Relaxed point defects in Ag4HgPbZn4As6O24 (C2)

Each is one defect in a periodic cell, named by the atoms that it adds and removes. Nearby atoms may have rearranged, and its site needn't be the most stable one. Unless it was free, the lattice is the bulk crystal's, which may come from another functional.

One Zn vacancy (Ag12As18Hg3O72Pb3Zn11, net moment 2 μB), relaxed in r2SCAN:
119
Lattice="9.6427 0 6.2115 -8.9492 -6.5575 6.2086 27.5412 0 -6.2057" pbc="T T T"
O 24.573 -2.068 -3.909
O 21.312 -1.559 -3.17
O 18.701 -1.565 -2.766
Zn 23.084 -1.893 -2.352
O 20.001 -3.739 -1.772
O 24.859 -2.708 -1.394
O 16.696 -4.184 -0.911
Zn 21.655 -4.402 -0.765
As 27.94 -1.281 -0.799
As 15.468 -1.28 -0.738
O 22.308 -2.271 -0.464
O 9.94 -2.239 -0.467
O 29.586 -1.019 -0.542
O 17.111 -1.073 -0.417
Hg 18.523 -2.973 -0.126
Ag 18.602 -6.421 0.014
O 23.463 -4.81 0.022
As 12.384 -3.692 -0.016
As 24.765 -3.723 0.001
Ag 24.902 -0.31 0.202
O 27.232 -2.25 0.339
O 19.952 -1.081 0.323
O 14.81 -2.244 0.485
O 7.633 -1.06 0.468
O 32.41 -1.031 0.473
As 9.286 -1.251 0.728
As 21.595 -1.3 0.709
Zn 15.508 -4.373 0.755
O 20.372 -4.179 0.844
As 34.046 -1.268 0.767
O 8.106 -4.119 0.921
O 16.261 -6.346 0.969
O 24.589 -2.687 1.334
O 12.314 -2.683 1.376
O 4.85 -3.699 1.72
O 17.234 -3.684 1.719
O 29.625 -3.522 1.701
O 19.769 -6.469 2.183
As 20.477 -4.942 2.343
O 21.732 -2.069 2.252
O 9.466 -1.999 2.294
Zn 1.717 -1.901 2.307
As 8.011 -4.911 2.411
Zn 14.125 -1.886 2.369
O 2.252 -4.034 2.574
O 14.66 -4.039 2.634
O 27.323 -4.284 2.696
O 22.156 -5.076 2.759
O 9.682 -5.148 2.911
O 6.097 -1.568 2.963
O 18.534 -1.606 2.988
Ag 4.831 -6.158 3.079
Ag 17.185 -6.082 3.125
Pb 11.013 -3.352 3.07
Pb -1.363 -3.343 3.109
Pb 23.437 -3.303 3.091
As 4.801 -2.668 3.067
As 17.225 -2.684 3.09
As 29.632 -2.627 3.144
O 3.491 -1.596 3.131
O 15.915 -1.606 3.209
O 24.728 -5.113 3.284
O -0.097 -5.134 3.383
O 12.294 -5.138 3.385
O 19.771 -4.04 3.572
O 7.386 -3.888 3.607
As 1.576 -4.963 3.807
As 13.966 -4.982 3.844
As 26.37 -5.018 3.829
O 0.238 -2.027 3.822
Zn 7.884 -1.894 3.849
Zn 20.307 -1.893 3.848
O 2.324 -6.472 3.922
O 12.638 -2.083 3.9
O 24.882 -2.017 3.95
O 14.714 -6.486 3.995
O 8.401 -0.004 4.169
O 17.208 -3.688 4.464
O 4.778 -3.647 4.457
Ag -2.044 -6.527 4.716
Ag 10.341 -6.497 4.681
Ag 22.73 -6.509 4.662
O 9.736 -2.683 4.806
O 22.074 -2.701 4.796
O 18.173 -6.351 5.234
O 1.645 -4.184 5.296
O 14.007 -4.18 5.323
O 5.722 -6.336 5.355
Zn 6.469 -4.372 5.44
As 12.788 -1.313 5.447
Zn 18.904 -4.406 5.455
O 7.179 -2.247 5.787
O 14.428 -1.115 5.787
O 10.938 -4.784 6.016
O -1.43 -4.734 6.125
O 23.361 -4.714 6.065
Ag 3.428 -6.336 6.228
As 9.613 -3.723 6.16
Hg 15.876 -2.983 6.212
Hg 3.445 -2.875 6.185
O 8.289 -4.757 6.253
O 20.693 -4.714 6.36
O 12.074 -2.294 6.618
Zn 12.778 -4.409 6.936
Zn 0.341 -4.191 6.966
O 13.443 -6.375 7.089
O 1.16 -6.335 7.074
O 5.242 -4.187 7.084
O 9.559 -2.745 7.564
Ag -3.464 -6.508 7.684
Ag 8.87 -6.53 7.715
Ag 21.354 -6.537 7.69
O 4.593 -6.465 8.487
O 16.776 -6.311 8.538
As 5.33 -4.952 8.582
O 7.004 -5.118 9.005
Ag 1.976 -5.996 9.316
O 4.646 -3.995 9.78
O 3.037 -6.387 11.486
